Relaxed structures: amorphous Al47Si35Y18 oxynitride with 20% N

A learned potential made each cell by melting and quenching, and set its density. DFT then relaxed only the atoms.

A cell of the glass (Al16N10O40Si11Y6), relaxed in r2SCAN:
83
Lattice="10.0858 0 0 0 10.0858 0 0 0 10.0858" pbc="T T T"
O 6.698 0.57 0.255
Al 9.112 7.392 0.276
Al 3.834 7.552 0.251
O 5.228 2.821 0.447
Al 0.626 0.321 0.52
O 0.6 8.608 0.524
Y 6.896 4.29 0.661
N 8.982 3.596 1.002
Si 0.228 4.642 1.024
O 8.041 8.486 1.048
O 9.031 0.875 1.226
O 3.628 6.016 1.197
O 9.918 6.248 1.374
Si 7.608 9.949 1.406
Y 3.159 2.829 1.474
O 3.158 8.579 1.474
O 1.778 0.962 1.648
Si 8.708 2.362 2.091
N 1.418 4.237 2.172
O 6.016 5.533 2.303
Y 1.657 7.019 2.348
O 4.269 1.062 2.458
O 7.091 2.72 2.526
Al 2.943 9.995 2.478
Si 4.433 5.721 2.608
N 7.061 0.064 2.958
Al 5.859 1.427 3.137
O 4.085 4.307 3.343
O 9.577 2.203 3.411
Al 0.897 3.194 3.59
O 3.789 6.881 3.567
O 8.697 5.298 3.791
Y 6.804 4.524 4.241
N 2.244 9.211 4.211
O 2.251 2.209 4.292
O 0.665 6.957 4.407
O 5.373 2.177 4.703
Y 7.185 8.876 4.727
Si 9.853 5.63 4.848
O 6.47 6.804 4.81
Al 3.766 8.166 4.813
O 5.026 9.389 4.908
N 0.745 4.228 5.076
Al 2.154 0.717 5.189
Y 3.252 3.915 5.439
Al 0.697 8.52 5.435
Al 5.052 0.832 5.808
O 9.036 8.283 5.868
O 0.661 0.343 6.084
O 8.316 2.919 6.203
O 5.564 4.707 6.196
Al 5.639 6.486 6.277
O 6.737 0.62 6.378
Si 9.764 3.805 6.409
N 3.97 7.175 6.374
O 3.371 0.786 6.486
N 9.238 5.472 6.495
O 1.45 7.886 6.957
Si 7.604 1.755 7.187
Al 8.747 7.082 7.17
N 0.666 2.823 7.422
O 3.919 3.027 7.357
O 2.396 5.252 7.422
Si 2.697 6.857 7.388
O 6.89 7.086 7.505
Si 0.325 1.129 7.558
Al 5.422 3.833 7.747
O 8.828 0.923 7.854
Al 3.133 1.535 8.235
N 6.59 2.51 8.335
Al 1.685 3.972 8.521
O 9.54 7.69 8.624
N 1.255 0.338 8.756
Al 1.074 8.502 8.773
O 5.618 5.206 8.868
O 4.476 0.751 9.006
Si 6.392 6.652 9.034
O 2.653 7.475 8.97
O 2.541 2.757 9.456
Si 5.726 1.587 9.562
O 0.779 4.912 9.609
O 5.404 7.707 9.675
O 7.718 6.234 9.852

A cell of the glass (Al15N10O39Si12Y5), relaxed in r2SCAN:
81
Lattice="10.012 0 0 0 10.012 0 0 0 10.012" pbc="T T T"
Al 0.633 1.457 0.236
O 1.574 4.821 0.36
N 6.129 4.932 0.412
N 9.153 0.351 0.774
Al 8.165 1.945 0.811
N 9.682 2.956 0.826
Si 8.266 8.899 0.78
O 9.36 5.802 0.944
Al 5.203 9.774 0.989
O 4.692 1.442 1.142
O 3.814 6.48 1.052
Si 0.281 4.437 1.188
O 6.773 9.151 1.35
O 1.683 0.889 1.565
O 1.647 8.153 1.807
O 9.117 8.188 2.01
Si 3.145 7.598 2.072
O 4.215 8.875 2.146
Al 0.47 9.587 2.094
O 7.391 2.182 2.38
Y 6.401 4.151 2.589
Al 9.615 6.563 2.64
Y 3.419 1.9 2.816
O 0.619 4.857 2.797
O 4.136 4.059 3.008
O 8.155 5.742 3.295
O 5.763 6.214 3.742
N 3.21 7.057 3.71
Al 8.301 1.587 3.809
N 9.7 0.285 3.859
Al 4.125 5.503 4.011
O 1.584 2.312 4.107
O 0.204 7.45 4.143
Al 0.566 3.818 4.261
Y 5.136 8.645 4.324
O 8.957 3.12 4.426
O 4.615 0.842 4.492
Si 7.242 6.336 4.49
O 2.099 9.609 4.622
Al 1.85 7.833 4.687
O 7.43 7.958 4.653
O 7.12 0.708 4.787
Si 1.058 0.854 4.764
Al 9.069 8.721 4.815
N 5.951 3.213 4.962
Si 5.836 1.6 5.294
N 0.384 4.784 5.814
O 4.439 5.253 5.81
N 7.288 5.381 5.874
Al 8.686 4.092 6.008
Si 5.885 4.42 6.114
O 0.869 1.325 6.315
O 2.149 7.031 6.265
O 4.846 7.895 6.363
O 9.562 8.726 6.449
Si 1.135 5.819 6.886
O 5.915 1.401 6.982
O 8.334 2.673 6.956
Al 3.804 6.5 6.99
O 3.217 0.928 7.54
O 2.467 5.103 7.595
Si 1.674 1.16 7.705
O 5.821 4.028 7.721
Si 7.404 1.692 7.77
O 7.853 0.162 7.942
O 0.306 6.433 8.103
Y 6.171 8.368 8.087
Al 9.324 9.176 8.085
O 8.143 4.959 8.605
O 4.666 6.499 8.597
O 0.726 0.199 8.656
O 1.624 2.441 8.827
Y 4.598 1.852 8.932
Al 2.241 4.111 9.008
Si 6.848 4.148 9.076
N 7.046 2.401 9.324
Al 9.029 6.311 9.254
N 8.356 8.028 9.296
O 5.074 9.655 9.271
O 3.88 4.057 9.575
Si 4.603 5.521 9.968

A cell of the glass (Al15N9O40Si11Y6), relaxed in r2SCAN:
81
Lattice="10.0213 0 0 0 10.0213 0 0 0 10.0213" pbc="T T T"
N 9.909 4.002 0
O 9.969 7.174 0.073
O 2.533 3.264 0.279
Al 4.181 2.459 0.402
O 0.617 1.301 0.455
O 7.153 8.151 0.812
O 6.65 0.762 1.078
Y 1.608 8.107 1.121
Al 6.949 2.551 1.169
Si 1.803 2.113 1.284
O 5.348 3.404 1.322
Al 8.667 6.763 1.413
N 3.285 1.308 1.517
Si 9.659 3.934 1.728
O 4.722 9.049 1.671
Si 6.371 9.289 1.694
Y 4.789 5.49 2.203
O 2.522 6.346 2.214
O 9.579 5.465 2.261
N 0.95 3.016 2.443
N 8.169 3.21 2.4
O 9.642 8.211 2.413
Si 3.625 10.016 2.539
N 7.058 6.261 2.732
O 2.18 9.332 2.757
N 6.8 9.043 3.379
Al 7.356 4.539 3.497
Si 2.237 6.219 3.843
O 3.148 2.772 3.988
Si 1.618 3.327 3.992
Si 7.128 7.414 3.955
Si 9.889 8.225 4.007
N 4.269 0.253 4.095
N 5.586 4.359 4.113
O 6.421 1.631 4.177
O 3.79 6.293 4.329
Si 5.901 0.08 4.436
Al 4.896 2.696 4.445
O 1.208 7.402 4.447
N 1.462 4.888 4.521
Y 8.679 1.863 4.574
O 8.661 7.303 4.642
O 0.833 2.272 5.014
O 9.757 9.574 4.984
O 8.257 4.161 5.072
O 6.217 7.064 5.293
Y 2.658 1.009 5.549
Al 5.061 5.637 5.46
Y 9.89 5.579 5.942
O 6.278 9.619 5.95
O 4.385 2.234 6.164
O 7.578 2.015 6.617
Al 7.364 3.747 6.602
Al 0.152 9.141 6.733
O 1.91 9.325 6.667
Al 5.602 8.091 6.79
O 5.742 4.394 6.852
O 4.467 6.668 6.944
O 9.972 7.478 7.183
Al 4.536 3.275 7.564
O 8.417 4.624 7.683
O 4.494 9.292 7.688
O 0.963 5.152 7.841
O 9.682 0.209 8.044
Y 6.452 0.641 7.982
Al 2.88 8.831 8.047
O 1.515 2.115 8.099
O 6.76 8.083 8.122
O 3.358 4.385 8.236
Al 3.863 6.057 8.483
Al 0.672 6.706 8.586
O 4.896 2.092 8.836
O 2.47 7.202 8.802
Si 0.887 0.848 8.92
Al 1.509 3.782 8.859
Si 8.407 4.33 9.302
O 1.957 9.656 9.287
O 7.422 3.045 9.547
Al 6.591 7.058 9.518
O 4.996 6.327 9.821
O 7.758 5.75 9.971

A cell of the glass (Al14N10O37Si11Y6), relaxed in r2SCAN:
78
Lattice="9.912 0 0 0 9.912 0 0 0 9.912" pbc="T T T"
Al 2.059 0.081 0.789
N 4.75 3.489 0.77
Si 3.724 4.837 1.033
Al 5.685 7.16 0.973
O 3.796 0.368 1.163
Si 8.372 5.662 1.19
N 9.894 6.549 1.171
O 5.977 8.826 1.296
O 2.264 4.1 1.531
O 8.742 4.141 1.548
O 2.108 8.297 1.493
N 4.518 6.049 1.948
Si 5.078 9.908 2.04
O 8.72 1.073 2.08
O 5.929 1.422 2.109
N 7.193 6.524 2.058
O 1.382 1.008 2.313
Si 5.084 2.81 2.267
Si 0.987 7.463 2.288
Al 2.058 2.702 2.713
Si 9.86 0.3 2.968
N 9.739 8.518 2.974
Al 5.909 5.589 3.061
O 3.771 2.543 3.241
O 6.045 3.811 3.263
Y 8.393 2.881 3.444
Al 8.33 7.372 3.398
O 1.722 6.555 3.473
O 0.766 3.493 3.629
O 4.899 9.355 3.598
O 8.563 5.804 4.213
Al 1.34 5.017 4.342
O 9.722 0.88 4.5
O 7.355 8.279 4.583
O 5.639 6.286 4.704
Y 3.626 7.622 4.662
Al 6.134 9.713 4.891
N 6.66 1.523 5.01
O 2.961 4.522 4.99
Y 4.85 3.234 5.504
O 2.716 9.351 5.481
O 8.288 3.482 5.75
Si 6.582 7.268 5.709
Al 8.77 5.228 5.875
N 0.695 5.418 6.048
Al 9.83 0.208 6.148
N 5.542 8.499 6.267
Si 7.462 2.136 6.377
O 0.229 8.471 6.467
O 3.764 1.722 6.633
Al 2.426 4.727 6.683
Si 2.923 0.344 6.769
N 7.525 6.369 6.82
O 2.895 6.661 6.935
Al 1.04 7.027 6.907
O 1.339 0.983 7.126
O 8.512 1.031 7.057
O 4.184 4.496 7.326
O 6.33 2.748 7.372
O 1.721 3.573 7.917
Al 5.296 8.915 8.073
O 3.606 9.523 8.058
Al 4.121 6.038 8.197
Si 1.243 2.089 8.417
Si 7.326 6.779 8.478
O 0.692 6.622 8.57
O 6.152 0.359 8.832
Y 4.683 2.019 8.835
N 5.606 7.104 8.894
O 8.183 8.108 9.027
O 9.752 2.38 9.15
O 2.325 1.536 9.479
O 7.935 5.597 9.473
Y 8.319 0.624 9.582
O 3.12 5.539 9.582
Al 9.872 7.8 9.61
Y 0.817 4.684 9.782
O 0.418 9.492 9.829

A cell of the glass (Al16N10O40Si11Y6), relaxed in r2SCAN:
83
Lattice="10.0858 0 0 0 10.0858 0 0 0 10.0858" pbc="T T T"
Si 5.573 4.873 0.09
O 0.274 1.732 0.157
O 4.595 8.934 0.242
O 9.467 9.238 0.314
N 5.927 3.28 0.657
O 2.619 3.165 0.813
O 2.183 10.076 0.91
O 9.164 4.324 1.045
Al 1.711 1.685 1.235
Si 3.636 9.5 1.392
Y 8.277 0.701 1.533
O 8.419 7.099 1.466
O 5.315 5.564 1.563
O 1.161 6.804 2.183
O 4.187 0.628 2.314
Y 6.111 7.421 2.253
Al 5.724 3.711 2.428
O 3.649 8.232 2.486
Si 8.804 3.916 2.563
O 6.788 9.553 2.603
Al 9.629 6.559 2.744
O 1.684 2.073 2.944
O 8.797 2.316 2.873
Y 2.178 4.236 2.966
O 7.306 4.348 3.077
O 6.199 2.158 3.254
Al 2.256 7.525 3.286
Al 5.616 0.532 3.412
N 9.898 4.842 3.513
O 4.374 4.196 3.567
O 8.988 7.409 4.225
Y 2.664 0.587 4.265
O 6.114 6.488 4.33
O 1.517 8.747 4.3
O 2.541 6.188 4.39
Al 7.402 2.729 4.537
O 4.687 0.202 4.837
Al 5.23 4.99 4.933
O 9.424 0.021 5.182
Si 9.887 4.515 5.247
Al 0.014 8.52 5.179
Al 7.515 6.987 5.337
O 7.091 1.14 5.422
N 1.477 4.076 5.521
N 8.665 3.494 5.65
O 6.112 3.622 5.625
Si 2.394 5.488 5.861
O 2.972 1.814 5.986
O 7.399 8.592 5.985
Si 8.054 10.084 6.017
O 9.758 5.897 6.222
O 4.006 5.232 6.255
Y 5.064 1.659 6.558
Al 1.728 2.691 6.735
O 7.162 5.925 6.767
O 0.197 8.254 6.955
Al 7.563 3.995 7.053
N 1.998 6.255 7.33
O 0.545 1.628 7.495
Si 0.356 6.704 7.526
O 8.261 0.263 7.651
O 5.647 9.899 7.847
O 6.608 2.781 8.029
Al 3.704 5.992 7.961
O 4.876 7.298 8.057
O 2.722 9.266 8.139
Al 6.614 6.841 8.234
O 1.911 3.43 8.427
O 9.035 3.902 8.407
Al 4.321 8.937 8.573
Y 0.831 9.842 8.645
Si 7.068 9.817 8.636
Al 0.198 2.763 8.813
N 4.256 2.021 8.891
N 9.645 6.647 9.075
N 7.334 8.267 9.215
N 4.093 4.845 9.285
Si 5.859 2.268 9.411
Si 3.301 3.332 9.385
N 6.903 5.513 9.404
Al 8.655 5.099 9.644
O 6.881 0.911 9.825
Si 8.772 7.802 10.041

A cell of the glass (Al15N10O39Si12Y5), relaxed in r2SCAN:
81
Lattice="10.012 0 0 0 10.012 0 0 0 10.012" pbc="T T T"
Al 9.337 2.705 0.297
O 3.006 9.792 0.284
O 6.015 0.275 0.391
N 3.554 3.288 0.402
O 9.491 8.524 0.55
O 0.943 3.943 0.653
Si 2.04 2.704 0.787
O 2.006 7.278 0.879
N 8.801 5.999 1.218
Al 4.518 9.794 1.166
O 4.662 8.016 1.273
N 5.98 5.355 1.565
Y 1.17 9.626 1.641
Al 4.397 4.291 1.717
N 8.383 3.067 1.83
Y 7.763 9.102 1.785
Al 7.639 4.696 2.027
O 9.366 0.625 2.156
O 2.055 1.824 2.19
O 3.504 5.826 2.424
Si 2.114 6.628 2.356
Al 5.151 6.769 2.609
O 4.44 0.49 2.785
Si 9.312 6.33 2.788
Si 8.478 1.808 2.906
O 0.845 5.834 2.947
O 7.139 0.841 3.078
O 4.368 3.412 3.236
Al 3.45 1.926 3.275
O 8.914 7.825 3.3
O 2.102 7.958 3.335
O 6.147 8.379 3.394
O 8.237 5.405 3.64
Al 5.781 0.101 3.918
O 5.368 6.004 4.252
O 9.046 2.196 4.352
O 3 1.432 4.869
Y 7.246 7.068 4.854
Si 1.853 7.93 5.024
Al 4.372 4.764 5.087
O 0.873 9.183 5.18
N 2.579 4.141 5.324
O 5.934 0.727 5.51
O 3.424 8.125 5.495
Si 3.187 2.642 5.898
Si 9.147 2.558 5.93
N 1.22 6.617 5.976
N 4.842 3.201 6.068
O 0.002 3.957 6.138
Si 1.372 4.898 6.198
O 8.312 8.309 6.33
Si 6.056 2.073 6.408
Al 9.669 9.5 6.416
O 9.81 1.243 6.643
N 7.587 2.819 6.579
O 4.218 5.813 6.645
Si 4.117 7.427 6.841
O 5.706 7.877 6.84
O 2.766 2.23 7.422
Al 1.295 7.362 7.733
Al 7.181 8.24 7.735
O 0.546 8.964 7.843
O 1.772 4.887 7.881
O 5.642 1.665 8.039
N 3.065 7.968 8.125
Y 2.095 0.395 8.294
Al 7.633 3.448 8.287
Y 4.096 4.129 8.284
O 7.483 9.824 8.274
O 6.32 4.45 8.759
O 9.183 3.912 8.932
O 0.151 6.549 8.928
Si 6.686 0.915 9.057
Al 0.595 4.846 9.174
N 7.398 7.187 9.232
O 7.806 2.025 9.443
O 4.406 6.064 9.479
Al 6.151 5.896 9.769
Si 8.935 7.089 9.947
Al 3.504 7.513 9.886
O 0.943 1.628 9.966
